Relaxed structures: Mg3PAs

One point defect at a time was put into Mg3PAs: Mg vacancy (site 1 of 3); As-on-P antisite; As vacancy. The perfect cell has 30 atoms. Its lattice was held, and the atoms relaxed.

A neutral Mg vacancy (site 1 of 3) in Mg3PAs (Pmm2), 30-atom cell, spin-polarized, relaxed in PBEsol (VASP):
29
Lattice="-4.2314 -4.334 -6.1995 -4.2314 4.334 -6.1995 8.4627 -4.334 -6.1995" pbc="T T T"
Mg -0.155 -4.456 -17.529
Mg -2.132 -2.167 -14.757
Mg 2.273 -6.501 -14.728
Mg 2.152 -2.167 -14.64
As 2.161 -4.349 -13.174
Mg 2.121 -6.501 -11.691
Mg -2.067 -2.167 -11.614
Mg -4.232 0.011 -11.621
Mg 0.164 -4.2 -11.416
Mg 0.164 -0.134 -11.416
Mg 4.076 -4.212 -11.33
P -4.227 -2.167 -10.239
P 4.196 -6.501 -10.086
P -0.129 -2.167 -9.97
P 4.361 -2.167 -9.929
Mg 2.113 -2.167 -8.719
Mg -2.142 2.167 -8.585
Mg -2.229 -2.167 -8.547
As 2.228 -4.334 -6.973
As 6.392 -4.319 -6.975
As 2.228 0 -6.973
As -2.283 -4.348 -6.933
As -2.283 0.014 -6.933
Mg 2.212 -2.167 -5.481
Mg -2.221 -2.167 -5.397
Mg -0.001 -0.011 -5.421
Mg -2.182 2.167 -5.385
P -0.008 -2.167 -4.012
P 4.26 -2.167 -3.938

A neutral As-on-P antisite in Mg3PAs (Pmm2), 30-atom cell, relaxed in PBEsol (VASP):
30
Lattice="-4.2314 -4.334 -6.1995 -4.2314 4.334 -6.1995 8.4627 -4.334 -6.1995" pbc="T T T"
Mg 0.003 -4.323 -17.744
Mg 2.205 -6.501 -14.707
Mg -2.107 -2.167 -14.741
Mg 2.105 -2.167 -14.741
As 2.111 -4.331 -13.124
Mg 2.109 -6.501 -11.609
Mg -2.126 -2.167 -11.621
Mg 2.109 -2.167 -11.614
Mg -0.005 -4.339 -11.53
Mg 4.234 -4.345 -11.545
Mg -4.229 0.003 -11.512
Mg -0.005 0.005 -11.53
P 4.232 -6.501 -10.128
P -4.216 -2.167 -10.117
P -0.019 -2.167 -10.138
As 4.234 -2.167 -10.035
Mg -2.107 -2.167 -8.543
Mg 2.016 -2.167 -8.512
Mg -2.114 2.167 -8.536
As -2.103 -4.331 -6.93
As 2.107 -4.335 -6.921
As 6.343 -4.337 -6.924
As -2.103 -0.003 -6.93
As 2.107 0.001 -6.921
Mg -2.11 -2.167 -5.415
Mg 2.118 -2.167 -5.407
Mg -2.099 2.167 -5.415
Mg 0.002 -0.003 -5.312
P 0 -2.167 -3.909
P 4.232 -2.167 -3.914

A neutral As vacancy in Mg3PAs (Pmm2), 30-atom cell, spin-polarized, relaxed in PBEsol (VASP):
29
Lattice="-4.2314 -4.334 -6.1995 -4.2314 4.334 -6.1995 8.4627 -4.334 -6.1995" pbc="T T T"
Mg -0.001 -4.334 -17.733
Mg 2.098 -6.534 -14.739
Mg -2.102 -2.057 -14.711
Mg 2.098 -2.134 -14.739
As 2.016 -4.334 -13.146
Mg -2.111 -2.226 -11.676
Mg 2.086 -6.492 -11.602
Mg 4.224 -4.334 -11.582
Mg 2.086 -2.176 -11.602
Mg -0.09 -4.334 -11.504
Mg -4.208 0 -11.482
Mg -0.018 0 -11.477
P 4.222 -6.489 -10.135
P -4.227 -2.183 -10.103
P 0.009 -2.17 -10.082
P 4.222 -2.179 -10.135
Mg 2.129 -2.277 -8.512
Mg -2.113 -2.193 -8.548
Mg -2.113 2.193 -8.548
As -2.095 -4.334 -6.901
As 2.125 -4.334 -6.883
As 6.324 -4.334 -6.899
As -2.033 0 -6.947
Mg 2.121 -2.108 -5.477
Mg -2.089 -2.156 -5.409
Mg -2.089 2.156 -5.409
Mg 0.095 0 -5.334
P 0.005 -2.151 -3.903
P 4.24 -2.164 -3.883
